Relaxed structures from a DFT study of Fe on Ga's site at the threading edge (a-type) dislocation in GaN (P63mc)

They can include metastable forms and reference structures, such as a clean host or a free molecule. Learned potentials proposed many of the starting structures, and made any amorphous part.

The defect in the dipole's cell (FeGa339N340, charge -1, net moment 4 μB), relaxed in r2SCAN:
680
Lattice="27.1054 0 -0.0001 1.511 27.6512 -0.0001 0 0 10.3674" pbc="T T T"
Ga 4.121 4.734 0
Ga 7.867 4.751 0.001
Ga 17.974 9.808 0.002
Ga 21.074 9.774 0.002
Ga 14.911 9.944 0.002
Ga 24.164 9.852 0.003
Ga 27.194 10.046 0.002
Ga 11.896 10.131 0.002
Ga 19.519 12.547 0.003
Ga 22.578 12.569 0.003
Ga 16.497 12.695 0.002
Ga 25.587 12.768 0.001
Ga 13.502 12.896 0.002
Ga 1.443 13.057 0.001
Ga 10.527 13.124 0.002
Ga 4.451 13.266 0.001
Ga 7.514 13.286 0.002
Ga 21.038 15.265 0
Ga 18.053 15.427 0.001
Ga 24.017 15.472 0
Ga 15.078 15.664 0.002
Ga 26.98 15.768 0.001
Ga 12.081 15.863 0.004
Ga 2.894 15.974 0.003
Ga 9.047 16.015 0.004
Ga 5.968 16.056 0.003
Ga 16.728 18.415 0.005
Ga 25.33 18.478 0.004
Ga 13.7 18.605 0.004
Ga 1.27 18.684 0.003
Ga 10.623 18.747 0.004
Ga 4.377 18.796 0.003
Ga 7.506 18.815 0.003
Ga 12.336 21.447 -0.001
Ga 9.116 21.542 0
Ga 5.892 21.557 0
N 17.977 9.816 1.947
N 21.077 9.78 1.946
N 24.17 9.859 1.946
N 14.906 9.955 1.949
N 11.877 10.145 1.947
N 27.211 10.054 1.945
N 3.035 10.376 1.926
N 8.942 10.418 1.927
N 5.988 10.65 1.903
N 19.525 12.561 1.938
N 22.573 12.583 1.938
N 16.502 12.705 1.943
N 25.582 12.775 1.941
N 13.508 12.915 1.947
N 1.436 13.067 1.939
N 10.532 13.136 1.941
N 4.438 13.293 1.932
N 7.526 13.314 1.933
N 21.036 15.294 1.92
N 18.046 15.429 1.933
N 24.022 15.472 1.932
N 15.081 15.683 1.946
N 26.975 15.782 1.942
N 12.086 15.879 1.945
N 2.886 15.989 1.941
N 9.057 16.031 1.943
N 5.97 16.068 1.942
N 19.571 18.107 1.908
N 22.487 18.125 1.907
N 16.689 18.437 1.942
N 25.367 18.496 1.94
N 13.681 18.62 1.946
N 1.287 18.694 1.944
N 4.383 18.801 1.947
N 7.509 18.82 1.948
N 10.621 18.756 1.948
N 18.582 21.15 1.934
N 23.468 21.172 1.93
N 15.485 21.298 1.949
N 26.584 21.341 1.946
N 19.521 1.529 1.958
N 16.19 1.588 1.962
N 22.86 1.575 1.962
N 12.815 1.748 1.962
N 26.253 1.728 1.962
N 2.561 1.911 1.965
N 9.42 1.926 1.966
N 5.994 2.088 1.973
N 17.881 4.278 1.958
N 21.165 4.264 1.957
N 24.474 4.336 1.959
N 14.585 4.372 1.96
N 0.732 4.497 1.963
N 11.241 4.536 1.964
N 4.168 4.708 1.972
N 7.817 4.727 1.973
N 19.524 7.009 1.954
N 22.733 7.031 1.954
N 16.322 7.074 1.955
N 25.955 7.145 1.955
N 13.12 7.213 1.957
N 2.093 7.361 1.953
N 9.892 7.413 1.955
N 5.211 7.796 1.953
N 6.78 7.807 1.954
N 12.311 21.447 1.952
N 2.681 21.483 1.951
N 9.112 21.537 1.953
N 5.899 21.551 1.953
N 17.504 23.881 1.971
N 24.564 23.896 1.969
N 14.129 24.062 1.96
N 27.962 24.081 1.959
N 4.201 24.224 1.959
N 10.804 24.211 1.96
N 7.506 24.269 1.959
N 19.349 26.455 1.963
N 22.714 26.455 1.964
N 15.934 26.638 1.962
N 26.146 26.638 1.961
N 2.446 26.815 1.961
N 12.55 26.816 1.962
N 5.832 26.969 1.964
N 9.178 26.969 1.965
N 21.026 23.61 2.061
Ga 19.914 19.939 2.489
Ga 22.14 19.956 2.487
Ga 17.852 0.659 2.583
Ga 21.19 0.658 2.583
Ga 14.473 0.823 2.589
Ga 24.584 0.82 2.589
Ga 0.887 0.999 2.591
Ga 11.085 1.002 2.591
Ga 4.307 1.171 2.589
Ga 7.68 1.172 2.589
Ga 16.218 3.432 2.589
Ga 19.52 3.372 2.588
Ga 22.829 3.417 2.589
Ga 12.882 3.586 2.591
Ga 26.184 3.563 2.591
Ga 2.482 3.75 2.596
Ga 9.499 3.768 2.595
Ga 5.995 3.966 2.597
Ga 17.909 6.118 2.591
Ga 21.134 6.103 2.591
Ga 14.686 6.214 2.592
Ga 24.373 6.175 2.591
Ga 0.528 6.331 2.591
Ga 11.45 6.376 2.591
Ga 3.817 6.531 2.593
Ga 8.175 6.552 2.594
Ga 19.519 8.847 2.595
Ga 16.402 8.915 2.596
Ga 22.649 8.867 2.595
Ga 25.756 8.98 2.596
Ga 13.324 9.056 2.597
Ga 1.699 9.186 2.598
Ga 10.291 9.245 2.598
Ga 4.61 9.553 2.592
Ga 7.378 9.569 2.591
Ga 17.979 11.649 2.595
Ga 21.057 11.609 2.594
Ga 24.13 11.691 2.595
Ga 14.945 11.799 2.596
Ga 27.151 11.897 2.594
Ga 11.946 11.997 2.595
Ga 3.006 12.197 2.594
Ga 8.973 12.24 2.594
Ga 5.987 12.406 2.594
Ga 19.512 14.38 2.592
Ga 22.573 14.401 2.591
Ga 16.499 14.54 2.593
Ga 25.581 14.608 2.591
Ga 13.524 14.765 2.594
Ga 1.437 14.899 2.593
Ga 10.529 14.969 2.595
Ga 4.446 15.098 2.596
Ga 7.507 15.119 2.596
Ga 21.036 17.095 2.574
Ga 18.057 17.251 2.587
Ga 24.012 17.293 2.586
Ga 15.13 17.532 2.593
Ga 26.936 17.621 2.593
Ga 12.115 17.719 2.594
Ga 2.86 17.814 2.594
Ga 5.951 17.891 2.594
Ga 9.052 17.856 2.595
Ga 16.983 20.266 2.586
Ga 25.079 20.317 2.584
Ga 13.858 20.454 2.586
Ga 28.22 20.52 2.586
Ga 4.306 20.629 2.589
Ga 10.691 20.588 2.589
Ga 7.503 20.651 2.59
Ga 19.184 22.915 2.592
Ga 22.875 22.932 2.589
Ga 15.766 23.121 2.583
Ga 26.312 23.159 2.581
Ga 2.561 23.312 2.586
Ga 12.433 23.28 2.587
Ga 5.864 23.385 2.588
Ga 9.144 23.372 2.589
Ga 21.029 25.505 2.576
Ga 17.603 25.712 2.581
Ga 24.467 25.724 2.581
Ga 14.207 25.895 2.587
Ga 27.883 25.911 2.587
Ga 4.166 26.063 2.588
Ga 7.505 26.112 2.589
Ga 10.837 26.052 2.588
N 19.519 3.395 4.55
N 17.912 6.126 4.545
N 21.128 6.113 4.545
N 14.709 6.217 4.545
N 24.349 6.182 4.544
N 0.448 6.324 4.541
N 11.533 6.364 4.542
N 3.561 6.49 4.522
N 8.437 6.51 4.523
N 19.516 8.842 4.539
N 16.403 8.905 4.539
N 22.643 8.863 4.539
N 13.341 9.041 4.539
N 25.741 8.969 4.537
N 1.662 9.167 4.533
N 10.332 9.223 4.535
N 4.539 9.538 4.504
N 7.453 9.555 4.505
N 17.968 11.631 4.535
N 21.056 11.595 4.534
N 24.14 11.674 4.533
N 14.938 11.782 4.537
N 27.157 11.881 4.534
N 11.942 11.976 4.538
N 3.004 12.191 4.525
N 8.978 12.233 4.527
N 5.989 12.37 4.514
N 19.499 14.349 4.523
N 22.588 14.371 4.523
N 16.493 14.526 4.532
N 25.59 14.597 4.53
N 13.516 14.744 4.539
N 1.445 14.887 4.533
N 10.522 14.956 4.536
N 4.453 15.081 4.53
N 7.5 15.102 4.531
N 21.038 17.016 4.492
N 18.083 17.245 4.517
N 23.991 17.289 4.516
N 15.145 17.515 4.538
N 26.923 17.608 4.535
N 12.117 17.706 4.541
N 2.857 17.804 4.537
N 9.048 17.846 4.539
N 5.949 17.883 4.538
N 20.244 19.86 4.541
N 21.815 19.871 4.54
N 17.125 20.247 4.545
N 24.941 20.302 4.541
N 13.899 20.448 4.547
N 28.181 20.518 4.545
N 4.295 20.632 4.545
N 10.7 20.587 4.546
N 7.502 20.653 4.546
N 2.56 23.329 4.55
N 5.863 23.399 4.55
N 24.473 25.758 4.55
N 17.844 0.699 4.551
N 21.198 0.701 4.551
N 14.468 0.852 4.553
N 24.587 0.854 4.552
N 0.888 1.03 4.555
N 11.083 1.028 4.556
N 4.313 1.205 4.56
N 7.675 1.204 4.561
N 22.83 3.443 4.55
N 16.216 3.455 4.551
N 12.887 3.603 4.552
N 26.178 3.586 4.552
N 2.47 3.766 4.56
N 9.512 3.78 4.56
N 5.995 4.027 4.573
N 19.191 22.938 4.575
N 22.874 22.959 4.573
N 15.772 23.127 4.554
N 26.307 23.169 4.551
N 12.433 23.291 4.551
N 9.142 23.385 4.55
N 21.032 25.587 4.57
N 17.598 25.742 4.551
N 14.203 25.919 4.553
N 27.886 25.94 4.552
N 4.171 26.091 4.554
N 7.505 26.133 4.554
N 10.831 26.077 4.555
Ga 4.884 7.714 5.088
Ga 7.11 7.729 5.089
Ga 19.521 1.546 5.178
Ga 16.191 1.608 5.179
Ga 22.857 1.599 5.179
Ga 12.822 1.766 5.181
Ga 26.245 1.752 5.181
Ga 2.554 1.933 5.181
Ga 9.427 1.944 5.181
Ga 5.995 2.12 5.179
Ga 17.883 4.288 5.179
Ga 21.161 4.276 5.179
Ga 14.594 4.383 5.179
Ga 24.464 4.351 5.179
Ga 0.709 4.508 5.177
Ga 11.264 4.543 5.177
Ga 4.12 4.733 5.184
Ga 7.867 4.751 5.185
Ga 19.522 7.011 5.182
Ga 22.719 7.034 5.181
Ga 16.335 7.074 5.181
Ga 25.909 7.146 5.18
Ga 13.168 7.209 5.179
Ga 1.945 7.352 5.18
Ga 10.043 7.4 5.181
Ga 17.974 9.807 5.186
Ga 21.074 9.774 5.186
Ga 14.911 9.944 5.185
Ga 24.164 9.852 5.186
Ga 27.193 10.046 5.186
Ga 11.896 10.131 5.186
Ga 3.012 10.375 5.181
Ga 8.969 10.415 5.181
Ga 5.989 10.574 5.17
Ga 19.519 12.547 5.187
Ga 22.579 12.569 5.187
Ga 16.497 12.696 5.186
Ga 25.587 12.768 5.185
Ga 13.502 12.897 5.186
Ga 1.443 13.058 5.184
Ga 10.527 13.124 5.186
Ga 4.451 13.266 5.185
Ga 7.514 13.286 5.185
Ga 21.038 15.263 5.184
Ga 18.053 15.427 5.184
Ga 24.017 15.471 5.184
Ga 15.08 15.666 5.185
Ga 26.979 15.77 5.185
Ga 12.081 15.864 5.187
Ga 2.894 15.974 5.187
Ga 9.047 16.015 5.188
Ga 5.968 16.056 5.187
Ga 19.648 18.101 5.18
Ga 22.414 18.119 5.18
Ga 16.733 18.42 5.188
Ga 25.326 18.482 5.187
Ga 13.702 18.607 5.188
Ga 1.268 18.685 5.187
Ga 10.624 18.747 5.188
Ga 4.376 18.796 5.187
Ga 7.506 18.816 5.187
Ga 18.848 21.117 5.187
Ga 23.21 21.14 5.183
Ga 15.575 21.288 5.182
Ga 26.498 21.335 5.181
Ga 12.339 21.447 5.183
Ga 2.653 21.489 5.182
Ga 9.117 21.541 5.184
Ga 5.891 21.557 5.183
Ga 21.03 23.702 5.191
Ga 17.524 23.896 5.185
Ga 24.546 23.915 5.182
Ga 14.143 24.076 5.181
Ga 27.947 24.1 5.18
Ga 4.196 24.242 5.181
Ga 10.808 24.226 5.181
Ga 7.506 24.284 5.182
Ga 19.346 26.489 5.178
Ga 22.718 26.491 5.177
Ga 15.944 26.658 5.181
Ga 26.136 26.663 5.18
Ga 2.44 26.841 5.181
Ga 12.555 26.837 5.182
Ga 5.834 26.992 5.181
Ga 9.176 26.991 5.181
N 19.521 1.528 7.144
N 16.188 1.59 7.144
N 22.862 1.578 7.144
N 12.814 1.749 7.146
N 26.254 1.729 7.145
N 2.562 1.912 7.149
N 9.419 1.927 7.15
N 17.881 4.278 7.142
N 21.165 4.264 7.141
N 24.474 4.337 7.143
N 14.584 4.373 7.144
N 0.732 4.497 7.146
N 11.241 4.537 7.147
N 19.524 7.01 7.137
N 22.733 7.031 7.137
N 16.322 7.074 7.138
N 25.956 7.146 7.138
N 13.12 7.214 7.14
N 2.093 7.362 7.137
N 9.891 7.414 7.138
N 5.211 7.796 7.137
N 6.78 7.807 7.138
N 17.977 9.816 7.131
N 21.077 9.78 7.13
N 24.17 9.86 7.13
N 14.906 9.955 7.133
N 11.877 10.145 7.131
N 27.211 10.055 7.128
N 3.035 10.376 7.11
N 8.942 10.418 7.111
N 5.988 10.65 7.087
N 19.526 12.562 7.122
N 22.572 12.583 7.121
N 16.503 12.705 7.127
N 25.581 12.776 7.124
N 13.508 12.915 7.13
N 1.436 13.067 7.123
N 10.532 13.136 7.125
N 4.438 13.293 7.116
N 7.526 13.314 7.117
N 21.036 15.295 7.104
N 18.046 15.429 7.117
N 24.022 15.473 7.115
N 15.081 15.683 7.129
N 26.975 15.781 7.125
N 12.086 15.879 7.129
N 2.887 15.989 7.125
N 9.057 16.031 7.127
N 5.97 16.068 7.126
N 19.571 18.11 7.094
N 22.487 18.128 7.093
N 16.688 18.437 7.124
N 25.367 18.495 7.121
N 13.681 18.62 7.13
N 1.287 18.694 7.127
N 4.384 18.8 7.13
N 7.509 18.82 7.131
N 10.621 18.756 7.131
N 18.579 21.147 7.111
N 23.472 21.168 7.108
N 15.484 21.299 7.133
N 26.585 21.341 7.13
N 12.311 21.447 7.136
N 2.681 21.483 7.134
N 9.112 21.537 7.137
N 5.899 21.551 7.137
N 17.492 23.888 7.144
N 24.579 23.904 7.14
N 14.126 24.063 7.141
N 27.966 24.083 7.14
N 4.202 24.224 7.142
N 10.803 24.212 7.142
N 7.506 24.269 7.143
N 19.335 26.464 7.142
N 22.73 26.464 7.141
N 15.931 26.64 7.145
N 26.15 26.64 7.144
N 2.447 26.816 7.144
N 12.549 26.816 7.145
N 5.832 26.969 7.148
N 9.178 26.969 7.148
N 5.994 2.089 7.156
N 4.168 4.708 7.155
N 7.817 4.727 7.156
N 21.03 23.638 7.172
Ga 19.914 19.943 7.682
Ga 22.141 19.96 7.679
Ga 17.848 0.664 7.775
Ga 21.195 0.663 7.775
Ga 14.471 0.825 7.773
Ga 24.586 0.822 7.773
Ga 0.888 1 7.775
Ga 11.085 1.003 7.775
Ga 4.307 1.171 7.773
Ga 7.68 1.173 7.773
Ga 16.217 3.434 7.774
Ga 19.52 3.372 7.773
Ga 22.831 3.419 7.774
Ga 12.881 3.587 7.775
Ga 26.185 3.564 7.775
Ga 2.482 3.751 7.779
Ga 9.499 3.768 7.779
Ga 5.995 3.966 7.78
Ga 17.909 6.119 7.775
Ga 21.134 6.103 7.775
Ga 14.686 6.215 7.775
Ga 24.373 6.175 7.775
Ga 0.528 6.332 7.775
Ga 11.449 6.377 7.775
Ga 3.817 6.531 7.776
Ga 8.175 6.552 7.778
Ga 19.519 8.847 7.779
Ga 16.402 8.915 7.78
Ga 22.649 8.868 7.779
Ga 25.756 8.981 7.78
Ga 13.324 9.056 7.78
Ga 1.699 9.187 7.782
Ga 10.291 9.246 7.782
Ga 4.61 9.553 7.775
Ga 7.378 9.569 7.775
Ga 17.979 11.649 7.779
Ga 21.057 11.609 7.778
Ga 24.13 11.692 7.779
Ga 14.946 11.799 7.779
Ga 27.151 11.897 7.777
Ga 11.946 11.997 7.778
Ga 3.007 12.197 7.778
Ga 8.973 12.24 7.778
Ga 5.987 12.406 7.778
Ga 19.512 14.381 7.775
Ga 22.573 14.402 7.775
Ga 16.499 14.54 7.777
Ga 25.581 14.609 7.775
Ga 13.524 14.765 7.777
Ga 1.437 14.899 7.777
Ga 10.529 14.969 7.778
Ga 4.446 15.098 7.78
Ga 7.507 15.119 7.78
Ga 21.036 17.096 7.759
Ga 18.057 17.252 7.771
Ga 24.012 17.294 7.77
Ga 15.129 17.532 7.777
Ga 26.937 17.62 7.776
Ga 12.114 17.718 7.777
Ga 2.86 17.813 7.778
Ga 5.952 17.891 7.778
Ga 9.052 17.856 7.778
Ga 16.979 20.263 7.773
Ga 25.083 20.314 7.772
Ga 13.857 20.454 7.771
Ga 28.222 20.52 7.77
Ga 4.307 20.629 7.773
Ga 10.691 20.588 7.773
Ga 7.503 20.65 7.774
Ga 19.137 22.912 7.797
Ga 22.929 22.932 7.79
Ga 15.756 23.122 7.769
Ga 26.322 23.159 7.768
Ga 2.563 23.313 7.77
Ga 12.431 23.28 7.77
Ga 5.864 23.385 7.772
Ga 9.143 23.372 7.772
Ga 21.032 25.548 7.781
Ga 17.596 25.717 7.775
Ga 24.475 25.729 7.774
Ga 14.204 25.896 7.772
Ga 27.886 25.912 7.772
Ga 4.167 26.063 7.772
Ga 7.505 26.112 7.772
Ga 10.836 26.052 7.772
N 17.836 0.708 9.739
N 21.208 0.712 9.739
N 14.466 0.854 9.737
N 24.591 0.857 9.736
N 0.89 1.032 9.739
N 11.082 1.03 9.739
N 4.313 1.206 9.744
N 7.674 1.205 9.744
N 19.519 3.397 9.734
N 22.833 3.447 9.734
N 16.214 3.458 9.735
N 12.887 3.604 9.736
N 26.179 3.587 9.735
N 2.471 3.767 9.743
N 9.511 3.781 9.744
N 17.912 6.127 9.729
N 21.128 6.114 9.729
N 14.709 6.218 9.728
N 24.35 6.184 9.728
N 0.448 6.325 9.725
N 11.533 6.365 9.726
N 3.562 6.491 9.706
N 8.437 6.511 9.707
N 19.516 8.842 9.723
N 16.403 8.906 9.723
N 22.643 8.863 9.722
N 13.341 9.042 9.723
N 25.741 8.97 9.72
N 1.662 9.167 9.717
N 10.332 9.223 9.719
N 4.539 9.538 9.688
N 7.453 9.555 9.688
N 17.969 11.631 9.718
N 21.056 11.595 9.717
N 24.139 11.674 9.717
N 14.938 11.781 9.721
N 27.157 11.881 9.718
N 11.941 11.976 9.722
N 3.004 12.191 9.709
N 8.978 12.233 9.71
N 5.989 12.37 9.698
N 19.5 14.35 9.707
N 22.587 14.371 9.706
N 16.493 14.526 9.716
N 25.59 14.596 9.714
N 13.515 14.743 9.722
N 1.446 14.886 9.716
N 10.521 14.956 9.719
N 4.453 15.08 9.714
N 7.5 15.101 9.715
N 21.038 17.018 9.676
N 18.082 17.245 9.701
N 23.991 17.289 9.699
N 15.141 17.51 9.722
N 26.926 17.604 9.718
N 12.116 17.704 9.724
N 2.859 17.802 9.721
N 9.047 17.845 9.723
N 5.949 17.883 9.722
N 20.241 19.865 9.728
N 21.818 19.877 9.727
N 17.109 20.235 9.729
N 24.955 20.291 9.727
N 13.893 20.446 9.731
N 28.187 20.516 9.728
N 4.297 20.631 9.729
N 10.698 20.587 9.73
N 7.501 20.653 9.729
N 19.085 22.921 9.738
N 22.98 22.949 9.729
N 15.745 23.128 9.738
N 26.333 23.171 9.735
N 2.567 23.329 9.733
N 12.426 23.292 9.735
N 5.865 23.399 9.733
N 9.141 23.385 9.734
N 17.595 25.745 9.74
N 21.037 25.65 9.712
N 24.478 25.762 9.739
N 14.2 25.921 9.738
N 27.89 25.942 9.736
N 4.173 26.092 9.738
N 7.505 26.134 9.738
N 10.83 26.078 9.739
N 5.995 4.027 9.756
Ga 4.884 7.714 10.271
Ga 7.11 7.729 10.272
Fe 21.033 23.639 10.331
Ga 19.521 1.544 10.358
Ga 16.19 1.609 10.363
Ga 22.86 1.601 10.363
Ga 12.821 1.767 10.364
Ga 26.247 1.753 10.364
Ga 2.554 1.934 10.365
Ga 9.427 1.945 10.365
Ga 5.995 2.12 10.363
Ga 17.882 4.288 10.363
Ga 21.162 4.276 10.363
Ga 14.593 4.384 10.362
Ga 24.465 4.353 10.363
Ga 0.71 4.508 10.361
Ga 11.263 4.544 10.361
Ga 19.522 7.011 10.365
Ga 22.719 7.034 10.365
Ga 16.335 7.074 10.365
Ga 25.91 7.146 10.364
Ga 13.167 7.209 10.363
Ga 1.945 7.352 10.364
Ga 10.043 7.4 10.364
Ga 3.012 10.375 10.365
Ga 8.969 10.415 10.365
Ga 5.99 10.574 10.354
Ga 19.647 18.105 10.362
Ga 22.415 18.123 10.362
Ga 18.826 21.125 10.365
Ga 23.228 21.153 10.362
Ga 15.568 21.287 10.364
Ga 26.505 21.335 10.362
Ga 2.655 21.489 10.365
Ga 17.505 23.889 10.365
Ga 24.565 23.909 10.364
Ga 14.133 24.077 10.365
Ga 27.957 24.101 10.364
Ga 4.199 24.243 10.365
Ga 10.805 24.227 10.365
Ga 7.506 24.284 10.366
Ga 19.369 26.479 10.352
Ga 22.699 26.485 10.353
Ga 15.945 26.659 10.364
Ga 26.136 26.665 10.363
Ga 2.441 26.842 10.365
Ga 12.554 26.838 10.365
Ga 5.834 26.993 10.364
Ga 9.175 26.991 10.365
